Relaxed structures: Fd-3m NdPt2(110) on Ia-3 Ho2O3(110)

2 cells of NdPt2(110) on 1 of Ho2O3(110), with [1-12] along [1-1-1]; the film is strained by −4.1% and −4.1% in the plane and +5.2% along its normal. The learned potential PET-MAD placed the film on the substrate, for up to three pairs of terminations. DFT then relaxed up to 6 Å on each side of the interface, with the rest of the substrate held and the rest of the film rigid, and the same atoms of each slab alone.

The interface (40 Ho, 20 Nd, 60 O and 40 Pt atoms), relaxed in r2SCAN+rVV10:
160
Lattice="9.0931 0 0 -3.031 8.573 0 0 0 46.08" pbc="T T F"
O 3.809 2.333 6.637
O 0.842 4.227 6.578
Ho 4.295 0.214 6.756
O 6.609 5.887 6.79
O 2.426 6.913 6.825
Ho 1.524 2.198 6.939
Ho 4.576 6.478 6.977
O -0.674 1.921 7.147
Ho -1.246 4.128 7.127
O 2.256 0.013 7.191
Ho 1.705 5.299 8.298
O 5.21 7.761 8.548
O 5.203 0.79 8.601
O 4.006 5.184 8.576
Ho -1.695 7.21 8.623
Ho 4.366 2.966 8.691
O 6.547 3.356 8.844
O -0.467 5.348 8.839
O 2.053 3.067 8.869
Ho 7.418 1.241 8.952
O 2.029 6.371 10.335
O -0.733 8.477 10.262
Ho 4.343 6.563 10.378
O -0.46 2.288 10.529
Ho -1.501 4.295 10.601
Ho 1.511 8.571 10.613
O 6.536 6.288 10.667
Ho 1.721 2.015 10.829
O 4.027 2.207 10.825
O 6.798 0.069 10.927
Ho -1.319 7.362 12.24
O 6.531 3.208 12.315
O 4.023 5.537 12.325
O -0.469 5.212 12.403
Ho 7.774 1.349 12.48
Ho 1.712 5.636 12.48
O 0.848 0.797 12.646
O 2.039 3.439 12.557
O 0.848 7.782 12.636
Ho 4.35 3.354 12.721
O 3.879 8.567 14.016
Ho 7.381 4.426 14.096
O -2.309 6.666 14.104
O 3.753 1.824 14.248
Ho 1.515 2.143 14.336
Ho 4.546 6.43 14.336
O -0.722 2.463 14.424
O 2.309 6.194 14.569
Ho 1.712 8.434 14.577
O 5.214 4.292 14.657
Ho 7.774 0.933 15.952
O 2.183 3.49 16.027
O -0.848 5.078 16.037
O 0.992 0.848 16.115
Ho 4.35 2.937 16.192
Ho -1.712 7.223 16.192
O 5.07 7.323 16.348
O 0.468 7.648 16.27
O 5.593 1.078 16.358
Ho 1.319 5.497 16.433
O 5.34 4.203 17.728
O 8.101 2.098 17.816
Ho 1.319 2.282 17.808
Ho 4.546 0 18.049
Ho -1.516 4.287 18.049
O 2.563 6.57 17.96
O 3.5 2.003 18.137
Ho 4.743 6.291 18.289
O -2.039 6.475 18.281
O 0.722 4.37 18.369
O 0.991 1.218 19.736
Ho 4.748 3.07 19.699
O 0.443 7.491 19.729
O 5.584 0.926 19.837
Ho 7.766 1.343 19.878
Ho 1.723 5.651 19.868
O 5.074 7.705 20.004
O 6.93 3.514 20.078
O 3.882 5.077 20.054
Ho -1.732 7.62 20.166
O 0.856 4.285 21.415
Ho 4.296 0.134 21.52
O 3.708 2.379 21.551
Ho 1.51 2.132 21.736
O 6.801 6.127 21.76
Ho 4.564 6.361 21.779
O 2.342 6.769 21.765
O 8.376 1.879 21.942
Ho -1.33 4.163 22.067
O -0.901 8.57 22.144
Ho 1.693 5.227 23.205
O 5.115 0.793 23.405
O 6.388 3.235 23.416
O 3.908 5.053 23.474
O 5.172 7.671 23.549
Ho 7.193 1.111 23.562
Ho -1.684 7.25 23.691
Ho 4.246 2.848 23.783
O 1.902 3.005 23.768
O -0.339 5.544 23.833
Nd 4.189 6.416 25.337
Pt 1.697 8.039 25.418
Pt 7.345 3.41 25.466
Nd 0.978 2.272 25.716
Nd 0.374 5.617 26.433
Pt -1.088 8.235 26.424
Pt 3.615 1.705 26.658
Pt 4.954 3.906 26.735
Pt 6.621 5.985 26.658
Nd 6.551 1.106 26.971
Pt 2.496 3.905 27.797
Pt 5.785 8.165 27.997
Pt 7.254 3.814 28.125
Pt 1.087 8.076 28.12
Nd 4.759 5.572 29.147
Nd 1.834 1.291 29.211
Pt 0.405 3.869 29.487
Pt 1.894 5.985 29.498
Nd -1.144 6.505 29.488
Pt 3.424 8.152 29.542
Pt 8.007 1.695 29.574
Nd 4.911 2.306 29.561
Pt 2.708 3.843 30.877
Pt 7.218 3.858 30.903
Pt 1.149 8.129 30.899
Pt 5.737 8.103 30.9
Nd 6.455 1.163 32.295
Pt 3.446 1.679 32.289
Nd 0.458 2.191 32.294
Pt 4.974 3.812 32.291
Nd 0.393 5.45 32.295
Pt 6.477 5.965 32.289
Nd 3.489 6.477 32.294
Pt -1.088 8.099 32.291
Pt 7.227 3.841 33.727
Pt 1.165 8.128 33.727
Pt 2.718 3.808 33.773
Pt 5.749 8.095 33.773
Pt 7.968 1.688 35.159
Nd 4.932 2.247 35.173
Pt 0.41 3.852 35.172
Pt 1.905 5.974 35.159
Nd -1.13 6.534 35.173
Pt 3.441 8.139 35.172
Nd 1.724 1.299 35.496
Nd 4.755 5.585 35.496
Pt 7.195 3.853 36.514
Pt 1.133 8.139 36.514
Pt 2.561 3.929 36.928
Pt 5.592 8.216 36.928
Pt 3.509 1.673 38.055
Pt 5.001 3.78 38.069
Pt 6.54 5.96 38.055
Pt -1.061 8.067 38.069
Nd 6.541 1.103 38.155
Nd 0.479 5.389 38.155
Nd 1.005 1.81 39.249
Pt 7.765 3.456 39.165
Nd 4.036 6.097 39.249
Pt 1.703 7.742 39.165

The slab of Ia-3 Ho2O3(110) alone (40 Ho and 60 O atoms), relaxed in r2SCAN+rVV10:
100
Lattice="9.0931 0 0 -3.031 8.573 0 0 0 30.24" pbc="T T F"
O 0.842 4.227 6.504
O 3.809 2.333 6.562
Ho 4.295 0.214 6.682
O 6.609 5.887 6.715
O 2.426 6.913 6.75
Ho 1.524 2.198 6.865
Ho 4.576 6.478 6.903
O 2.256 0.013 7.117
O -0.674 1.921 7.072
Ho -1.246 4.128 7.053
Ho 1.705 5.299 8.224
O 5.203 0.79 8.526
O 4.006 5.184 8.501
Ho -1.695 7.21 8.548
O 5.21 7.761 8.473
Ho 4.366 2.966 8.617
O 2.053 3.067 8.794
O 6.547 3.356 8.77
O -0.467 5.348 8.764
Ho 7.418 1.241 8.877
O -0.733 8.477 10.188
O 2.029 6.371 10.261
Ho 4.343 6.563 10.304
O -0.46 2.288 10.454
Ho -1.501 4.295 10.527
Ho 1.511 8.571 10.538
O 6.536 6.288 10.593
Ho 1.721 2.015 10.755
O 4.027 2.207 10.751
O 6.798 0.069 10.852
O 6.531 3.208 12.241
Ho -1.319 7.362 12.165
O -0.469 5.212 12.329
O 4.023 5.537 12.25
Ho 7.774 1.349 12.406
Ho 1.712 5.636 12.406
O 2.039 3.439 12.483
O 0.848 0.797 12.571
Ho 4.35 3.354 12.646
O 0.848 7.782 12.561
O 3.879 8.567 13.941
Ho 7.381 4.426 14.021
O -2.309 6.666 14.029
O 3.753 1.824 14.174
Ho 1.515 2.143 14.262
Ho 4.546 6.43 14.262
O -0.722 2.463 14.35
O 2.309 6.194 14.494
Ho 1.712 8.434 14.503
O 5.214 4.292 14.583
Ho 7.774 0.933 15.877
O 0.992 0.848 16.041
O 2.183 3.49 15.953
O -0.848 5.078 15.963
Ho 4.35 2.937 16.118
Ho -1.712 7.223 16.118
O 0.468 7.648 16.195
O 5.593 1.078 16.283
O 5.07 7.323 16.273
Ho 1.319 5.497 16.359
O 8.101 2.098 17.742
Ho 1.319 2.282 17.733
O 5.34 4.203 17.654
O 2.563 6.57 17.886
Ho 4.546 0 17.974
Ho -1.516 4.287 17.974
O 3.5 2.003 18.062
Ho 4.743 6.291 18.215
O -2.039 6.475 18.207
O 0.722 4.37 18.295
Ho 4.756 3.092 19.585
O 5.598 0.921 19.746
O 0.992 1.229 19.669
O 0.457 7.482 19.65
Ho 7.769 1.353 19.81
Ho 1.729 5.626 19.82
O 5.074 7.729 19.899
O 6.927 3.521 20.012
O 3.89 5.097 19.991
Ho -1.736 7.638 20.035
Ho 4.353 0.098 21.427
O 3.73 2.336 21.395
O 0.879 4.234 21.384
O 6.77 6.131 21.632
Ho 1.506 2.106 21.717
Ho 4.495 6.455 21.784
O 2.282 6.721 21.752
O 8.341 1.886 21.905
Ho -1.334 4.151 22.035
O -0.847 8.545 22.036
O 3.949 5 23.243
Ho 1.723 5.078 23.21
O 5.248 0.786 23.304
Ho 4.317 2.913 23.396
Ho -1.723 7.185 23.378
O 5.304 7.848 23.428
Ho 7.261 1.183 23.603
O 6.533 3.238 23.562
O -0.368 5.559 23.625
O 2.091 2.941 23.657

The strained slab of Fd-3m NdPt2(110) alone (20 Nd and 40 Pt atoms), relaxed in r2SCAN+rVV10:
60
Lattice="9.0931 0 0 -3.031 8.573 0 0 0 28" pbc="T T F"
Nd 1.272 2.315 7.245
Nd 4.307 6.606 7.245
Pt -1.209 3.783 7.361
Pt 1.821 8.07 7.36
Nd 6.725 1.404 8.39
Pt 4.985 4.138 8.388
Nd 0.667 5.69 8.389
Pt -1.075 8.422 8.388
Pt 3.78 1.826 8.469
Pt 6.813 6.111 8.469
Pt 2.56 3.917 9.632
Pt 5.591 8.204 9.631
Pt 7.159 3.954 9.988
Pt 1.098 8.241 9.988
Nd 1.741 1.344 10.924
Nd 4.772 5.631 10.924
Pt 7.949 1.762 11.273
Nd 4.925 2.315 11.279
Pt 0.388 3.931 11.29
Pt 1.886 6.048 11.272
Nd -1.137 6.601 11.278
Pt 3.419 8.219 11.29
Pt 2.717 3.896 12.641
Pt 5.748 8.183 12.64
Pt 7.249 3.881 12.736
Pt 1.188 8.168 12.736
Nd 6.447 1.219 14.078
Pt 3.439 1.735 14.072
Nd 0.451 2.246 14.077
Pt 4.967 3.868 14.074
Nd 0.385 5.506 14.078
Pt 6.47 6.021 14.072
Nd 3.482 6.533 14.077
Pt -1.095 8.155 14.074
Pt 7.22 3.897 15.51
Pt 1.158 8.184 15.51
Pt 2.711 3.864 15.556
Pt 5.742 8.15 15.556
Pt 7.96 1.744 16.942
Pt 1.898 6.03 16.942
Nd 4.925 2.303 16.956
Pt 0.402 3.908 16.954
Nd -1.137 6.589 16.956
Pt 3.433 8.195 16.954
Nd 1.717 1.355 17.279
Nd 4.748 5.641 17.279
Pt 7.188 3.909 18.297
Pt 1.126 8.195 18.297
Pt 2.553 3.985 18.711
Pt 5.584 8.272 18.711
Pt 3.502 1.729 19.838
Pt 6.533 6.016 19.838
Nd 6.534 1.159 19.938
Pt 4.994 3.836 19.852
Nd 0.472 5.445 19.938
Pt -1.068 8.123 19.852
Pt 7.758 3.512 20.948
Pt 1.696 7.798 20.948
Nd 0.998 1.866 21.032
Nd 4.029 6.153 21.032

The interface (40 Ho, 20 Nd, 60 O and 40 Pt atoms), relaxed in r2SCAN+rVV10:
160
Lattice="9.0931 0 0 -3.031 8.573 0 0 0 48" pbc="T T F"
O 5.371 7.931 7.449
O 5.105 0.793 7.451
Ho 1.711 5.082 7.481
O 3.893 5.097 7.517
O -0.445 5.47 7.65
Ho 4.335 2.896 7.685
Ho -1.734 7.216 7.71
O 2.014 3.032 7.777
O 6.44 3.249 7.845
Ho 7.255 1.172 7.874
Ho 4.357 6.539 9.08
O -0.756 8.485 9.098
O 2.009 6.332 9.215
Ho -1.49 4.251 9.344
O -0.491 2.248 9.377
Ho 1.489 8.553 9.411
O 6.551 6.285 9.49
O 6.746 0.083 9.741
Ho 1.673 2.008 9.701
O 3.996 2.173 9.725
O 4.045 5.572 11.141
Ho -1.327 7.343 11.113
O 6.543 3.222 11.164
O -0.474 5.216 11.245
Ho 7.751 1.348 11.326
Ho 1.716 5.638 11.344
O 2.035 3.442 11.418
O 0.839 0.787 11.504
O 0.832 7.784 11.485
Ho 4.363 3.365 11.567
O 3.879 8.567 12.89
Ho 7.381 4.426 12.97
O -2.309 6.666 12.979
O 3.753 1.824 13.123
Ho 1.515 2.143 13.211
Ho 4.546 6.43 13.211
O -0.722 2.463 13.299
O 2.309 6.194 13.444
O 5.214 4.292 13.532
Ho 1.712 8.434 13.452
Ho 7.774 0.933 14.826
O 2.183 3.49 14.902
O -0.848 5.078 14.912
O 0.992 0.848 14.99
Ho 4.35 2.937 15.067
Ho -1.712 7.223 15.067
O 0.468 7.648 15.144
O 5.593 1.078 15.232
O 5.07 7.323 15.223
Ho 1.319 5.497 15.308
O 5.34 4.203 16.603
O 8.101 2.098 16.691
Ho 1.319 2.282 16.683
O 2.563 6.57 16.835
Ho 4.546 0 16.923
Ho -1.516 4.287 16.923
O 3.5 2.003 17.012
O 0.722 4.37 17.244
Ho 4.743 6.291 17.164
O -2.039 6.475 17.156
Ho 4.743 3.076 18.539
O 0.992 1.25 18.624
O 0.468 7.495 18.614
O 5.593 0.925 18.702
Ho 7.774 1.349 18.779
Ho 1.712 5.636 18.779
O 6.91 3.495 18.935
O 3.879 5.083 18.945
O 5.07 7.725 18.857
Ho -1.712 7.64 19.02
O 0.859 4.264 20.306
Ho 4.346 0.138 20.382
O 3.754 2.381 20.405
O 6.789 6.122 20.561
Ho 4.546 6.42 20.648
Ho 1.52 2.139 20.655
O 2.317 6.75 20.703
O 8.377 1.893 20.841
Ho -1.306 4.141 20.838
O -0.847 8.568 21.004
O 5.174 0.809 22.319
Ho 1.76 5.213 22.26
O 4.042 5.124 22.415
O 5.197 7.711 22.391
Ho 4.355 2.945 22.514
O 6.561 3.348 22.547
Ho -1.743 7.211 22.528
O -0.451 5.376 22.599
Ho 7.405 1.194 22.734
O 2.083 3.009 22.674
O 2.107 6.484 23.943
O -0.373 2.289 24.055
Ho -1.325 4.235 24.174
Ho 4.302 6.548 24.171
Ho 1.511 8.509 24.201
O -0.858 8.456 24.262
O 6.5 6.08 24.362
O 6.733 0.058 24.5
Ho 1.669 2.029 24.621
O 3.992 2.174 24.601
Nd -1.564 7.107 26.132
Pt 0.595 4.986 26.389
Pt 6.74 0.572 26.516
Nd 4.533 2.416 26.792
Pt 1.763 2.644 27.48
Pt 3.233 4.853 27.533
Pt 4.872 6.867 27.577
Pt 0.207 0.58 27.669
Nd 7.879 3.251 27.73
Nd 1.757 7.361 27.766
Pt 2.65 0.474 28.827
Pt 5.557 4.644 28.909
Pt 7.072 0.397 29.122
Pt 1.112 4.638 29.178
Nd -2.524 7.235 30.014
Nd 3.413 3.022 30.267
Pt 4.81 0.413 30.498
Nd 0.276 1.941 30.515
Pt 6.328 2.555 30.476
Pt -1.219 4.651 30.486
Nd 3.387 6.311 30.524
Pt 0.312 6.844 30.477
Pt 2.508 0.421 31.855
Pt 7.093 0.41 31.905
Pt 0.997 4.726 31.936
Pt 5.582 4.726 31.873
Pt 0.248 0.419 33.281
Nd 4.758 2.059 33.286
Pt 1.751 2.571 33.283
Nd 7.853 3.084 33.287
Pt 3.28 4.705 33.281
Nd -1.304 6.345 33.286
Pt 4.782 6.857 33.283
Nd 1.79 7.37 33.287
Pt 7.089 0.418 34.719
Pt 1.027 4.705 34.719
Pt 2.498 0.442 34.765
Pt 5.53 4.729 34.765
Pt 4.812 0.398 36.151
Nd 0.289 2.009 36.165
Pt 6.341 2.567 36.163
Pt -1.25 4.685 36.151
Nd 3.32 6.296 36.165
Pt 0.279 6.854 36.163
Nd 3.495 2.955 36.488
Nd 6.526 7.242 36.488
Pt 7.11 0.392 37.506
Pt 1.048 4.678 37.506
Pt 2.665 0.334 37.92
Pt 5.696 4.621 37.92
Pt 0.222 0.477 39.047
Pt 3.253 4.763 39.047
Pt 1.712 2.586 39.061
Nd 7.767 3.145 39.147
Pt 4.742 6.872 39.061
Nd 1.705 7.432 39.147
Pt 6.546 0.797 40.157
Nd 4.217 2.448 40.241
Pt 0.484 5.083 40.157
Nd -1.845 6.734 40.241

The slab of Ia-3 Ho2O3(110) alone (40 Ho and 60 O atoms), relaxed in r2SCAN+rVV10:
100
Lattice="9.0931 0 0 -3.031 8.573 0 0 0 30.24" pbc="T T F"
O 5.105 0.793 6.505
Ho 1.711 5.082 6.534
O 5.371 7.931 6.503
O 3.893 5.097 6.57
Ho 4.335 2.896 6.738
O -0.445 5.47 6.703
O 2.014 3.032 6.83
Ho -1.734 7.216 6.763
Ho 7.255 1.172 6.927
O 6.44 3.249 6.898
Ho 4.357 6.539 8.133
O -0.756 8.485 8.152
O 2.009 6.332 8.269
O -0.491 2.248 8.431
Ho -1.49 4.251 8.398
O 6.551 6.285 8.543
Ho 1.489 8.553 8.464
O 6.746 0.083 8.795
Ho 1.673 2.008 8.754
O 3.996 2.173 8.778
O 6.543 3.222 10.218
O 4.045 5.572 10.194
Ho -1.327 7.343 10.166
O -0.474 5.216 10.299
Ho 7.751 1.348 10.379
Ho 1.716 5.638 10.397
O 2.035 3.442 10.472
O 0.832 7.784 10.538
O 0.839 0.787 10.557
Ho 4.363 3.365 10.62
O 3.879 8.567 11.944
Ho 7.381 4.426 12.024
O -2.309 6.666 12.032
O 3.753 1.824 12.176
Ho 1.515 2.143 12.264
Ho 4.546 6.43 12.264
O -0.722 2.463 12.353
O 2.309 6.194 12.497
Ho 1.712 8.434 12.505
O 5.214 4.292 12.585
Ho 7.774 0.933 13.88
O 0.992 0.848 14.043
O 2.183 3.49 13.955
O -0.848 5.078 13.965
Ho 4.35 2.937 14.121
Ho -1.712 7.223 14.121
O 0.468 7.648 14.198
O 5.593 1.078 14.286
O 5.07 7.323 14.276
Ho 1.319 5.497 14.361
O 8.101 2.098 15.744
Ho 1.319 2.282 15.736
O 5.34 4.203 15.656
O 2.563 6.57 15.889
Ho 4.546 0 15.977
Ho -1.516 4.287 15.977
O 3.5 2.003 16.065
Ho 4.743 6.291 16.217
O -2.039 6.475 16.209
O 0.722 4.37 16.297
Ho 4.743 3.076 17.592
O 0.992 1.25 17.677
O 0.468 7.495 17.668
O 5.593 0.925 17.756
Ho 7.774 1.349 17.833
Ho 1.712 5.636 17.833
O 5.07 7.725 17.91
O 6.91 3.495 17.988
O 3.879 5.083 17.998
Ho -1.712 7.64 18.073
Ho 4.344 0.147 19.448
O 0.837 4.285 19.362
O 3.759 2.378 19.454
O 6.783 6.113 19.619
Ho 1.516 2.133 19.666
Ho 4.551 6.44 19.676
O 2.308 6.76 19.761
O 8.374 1.906 19.939
Ho -1.304 4.139 19.897
O -0.861 8.566 20.015
Ho 1.741 5.254 21.308
O 5.246 0.833 21.377
O 4.008 5.146 21.419
O 5.195 7.779 21.416
Ho 4.37 2.966 21.559
Ho -1.739 7.22 21.633
O 2.065 3.028 21.657
O 6.579 3.366 21.665
O -0.477 5.355 21.716
Ho 7.454 1.238 21.947
O 2.295 0.003 23.012
O 2.043 6.462 23.071
Ho 4.307 6.653 23.089
Ho -1.488 4.323 23.238
Ho 4.602 0.036 23.271
O -0.345 2.445 23.361
O 6.364 6.041 23.418
Ho 1.807 1.971 23.46
O 3.962 2.21 23.587
O 6.727 0.072 23.655

The interface (40 Ho, 20 Nd, 60 O and 40 Pt atoms), relaxed in r2SCAN+rVV10:
160
Lattice="9.0931 0 0 -3.031 8.573 0 0 0 46.08" pbc="T T F"
O 5.105 0.793 6.789
Ho 1.711 5.082 6.819
O 5.371 7.931 6.787
O 3.893 5.097 6.855
Ho 4.335 2.896 7.023
O -0.445 5.47 6.988
Ho -1.734 7.216 7.048
O 2.014 3.032 7.115
Ho 7.255 1.172 7.212
O 6.44 3.249 7.183
Ho 4.357 6.539 8.418
O -0.756 8.485 8.436
O 2.009 6.332 8.553
O -0.491 2.248 8.715
Ho -1.49 4.251 8.682
Ho 1.489 8.553 8.749
O 6.551 6.285 8.828
Ho 1.673 2.008 9.039
O 6.746 0.083 9.079
O 3.996 2.173 9.063
O 6.543 3.222 10.502
O 4.045 5.572 10.479
Ho -1.327 7.343 10.451
O -0.474 5.216 10.583
Ho 7.751 1.348 10.664
Ho 1.716 5.638 10.682
O 0.839 0.787 10.842
O 2.035 3.442 10.756
O 0.832 7.784 10.823
Ho 4.363 3.365 10.905
O 3.879 8.567 12.228
Ho 7.381 4.426 12.308
O -2.309 6.666 12.317
O 3.753 1.824 12.461
Ho 1.515 2.143 12.549
Ho 4.546 6.43 12.549
O -0.722 2.463 12.637
O 2.309 6.194 12.781
Ho 1.712 8.434 12.79
O 5.214 4.292 12.87
Ho 7.774 0.933 14.164
O 2.183 3.49 14.24
O -0.848 5.078 14.25
O 0.992 0.848 14.328
Ho 4.35 2.937 14.405
Ho -1.712 7.223 14.405
O 0.468 7.648 14.482
O 5.593 1.078 14.57
Ho 1.319 5.497 14.646
O 5.07 7.323 14.56
O 5.34 4.203 15.941
O 8.101 2.098 16.029
Ho 1.319 2.282 16.021
O 2.563 6.57 16.173
Ho 4.546 0 16.261
O 3.5 2.003 16.349
Ho -1.516 4.287 16.261
Ho 4.743 6.291 16.502
O -2.039 6.475 16.494
O 0.722 4.37 16.582
Ho 4.743 3.076 17.877
O 5.593 0.925 18.04
O 0.992 1.25 17.962
O 0.468 7.495 17.952
Ho 7.774 1.349 18.117
Ho 1.712 5.636 18.117
O 5.07 7.725 18.195
O 6.91 3.495 18.273
O 3.879 5.083 18.283
Ho -1.712 7.64 18.358
Ho 4.316 0.147 19.72
O 3.736 2.389 19.733
O 0.863 4.294 19.673
O 6.788 6.127 19.905
Ho 1.515 2.14 20.006
Ho 4.562 6.42 19.987
O 2.316 6.777 20.056
O 8.385 1.896 20.153
Ho -1.302 4.172 20.154
O -0.872 8.564 20.342
O 5.161 0.822 21.641
Ho 1.718 5.281 21.612
O 5.219 7.667 21.748
Ho 4.365 3.004 21.819
O 6.561 3.316 21.801
O 3.981 5.178 21.764
Ho 7.373 1.111 21.938
O 2.066 3.1 21.993
O -0.484 5.402 21.971
Ho -1.737 7.26 21.971
O -0.393 2.109 23.326
O 2.232 0.139 23.369
Ho -1.452 4.231 23.465
O 1.913 6.439 23.514
Ho 4.507 0.1 23.603
Ho 4.32 6.446 23.58
O 6.766 0.025 23.846
O 4.063 2.25 23.873
O 6.458 5.988 23.9
Ho 1.8 2.254 23.965
Pt 4.202 3.878 25.274
Nd 7.949 1.324 25.397
Pt -1.077 8.255 25.528
Nd 1.165 6.139 25.744
Pt -0.1 3.76 26.008
Pt 2.976 8.195 26.128
Nd 6.656 5.335 26.566
Pt 3.904 5.847 27.009
Nd 4.047 1.278 27.182
Pt 2.308 3.789 27.205
Pt 1.009 1.512 27.4
Pt 5.521 7.903 27.397
Pt -1.003 7.687 28.086
Pt 0.024 3.693 28.679
Pt 4.563 3.849 28.695
Pt 3.088 7.944 28.7
Nd 8.188 1.169 29.769
Nd 2.187 5.423 29.76
Pt -0.74 5.902 30.014
Nd 5.438 6.438 29.989
Pt 0.754 8.064 30.048
Pt 5.281 1.637 30.051
Nd 2.269 2.106 30.074
Pt 6.827 3.779 30.07
Pt 0.01 3.766 31.444
Pt 4.561 3.76 31.448
Pt -1.501 8.046 31.448
Pt 3.041 8.053 31.444
Nd 3.768 1.102 32.887
Pt 0.759 1.618 32.881
Nd 6.865 2.129 32.886
Pt 2.287 3.751 32.883
Nd 6.799 5.389 32.887
Pt 3.79 5.904 32.881
Nd 0.803 6.416 32.886
Pt 5.318 8.038 32.883
Pt 0.018 3.758 34.356
Pt 4.554 3.769 34.356
Pt 3.049 8.045 34.356
Pt -1.508 8.056 34.356
Nd 8.235 1.163 35.8
Nd 2.396 2.079 35.801
Nd 2.173 5.449 35.8
Nd 5.427 6.366 35.801
Pt 5.312 1.62 35.858
Pt 6.834 3.759 35.863
Pt -0.75 5.906 35.858
Pt 0.772 8.046 35.863
Pt 4.848 3.562 37.675
Pt -0.302 3.994 37.709
Pt -1.214 7.848 37.675
Pt 2.729 8.281 37.709
Pt 0.752 1.629 38.348
Pt 3.783 5.915 38.348
Pt 2.277 3.764 38.356
Pt 5.308 8.051 38.356
Nd 7.015 2.03 39.041
Nd 0.953 6.317 39.041
Nd 3.573 1.246 39.064
Nd 6.604 5.533 39.064

The strained slab of Fd-3m NdPt2(110) alone (20 Nd and 40 Pt atoms), relaxed in r2SCAN+rVV10:
60
Lattice="9.0931 0 0 -3.031 8.573 0 0 0 28" pbc="T T F"
Nd 7.131 1.932 7.18
Nd 1.07 6.219 7.18
Pt -0.031 3.784 7.811
Pt 3 8.07 7.811
Pt 4.898 3.512 7.949
Pt -1.164 7.799 7.95
Nd 3.908 0.997 9.024
Nd 6.939 5.284 9.024
Pt 0.797 1.587 9.085
Pt 2.315 3.735 9.086
Pt 3.828 5.873 9.085
Pt 5.346 8.021 9.086
Pt 0.032 3.738 10.525
Pt 3.063 8.024 10.524
Pt 4.488 3.802 10.605
Pt -1.574 8.088 10.605
Nd 8.168 1.2 11.607
Nd 2.106 5.487 11.607
Nd 2.251 2.169 11.931
Nd 5.282 6.455 11.931
Pt 5.259 1.635 11.957
Pt 6.788 3.798 11.958
Pt -0.803 5.921 11.957
Pt 0.726 8.085 11.958
Pt -0.016 3.774 13.334
Pt 4.535 3.767 13.338
Pt -1.527 8.054 13.338
Pt 3.015 8.06 13.334
Nd 3.742 1.11 14.777
Pt 0.734 1.625 14.771
Nd 6.839 2.137 14.776
Pt 2.262 3.759 14.773
Nd 6.773 5.396 14.777
Pt 3.765 5.912 14.771
Nd 0.777 6.423 14.776
Pt 5.293 8.045 14.773
Pt -0.008 3.766 16.247
Pt 4.528 3.777 16.247
Pt -1.534 8.063 16.247
Pt 3.023 8.052 16.247
Nd 8.209 1.17 17.69
Pt 5.286 1.627 17.749
Nd 2.37 2.087 17.692
Nd 2.147 5.457 17.69
Pt -0.776 5.914 17.749
Nd 5.401 6.373 17.692
Pt 6.808 3.767 17.753
Pt 0.746 8.053 17.753
Pt 4.822 3.569 19.565
Pt -0.328 4.002 19.6
Pt -1.24 7.856 19.565
Pt 2.703 8.288 19.6
Pt 0.726 1.636 20.239
Pt 2.251 3.772 20.246
Pt 3.757 5.923 20.239
Pt 5.282 8.058 20.246
Nd 6.989 2.038 20.932
Nd 0.927 6.324 20.932
Nd 3.547 1.254 20.955
Nd 6.578 5.54 20.955
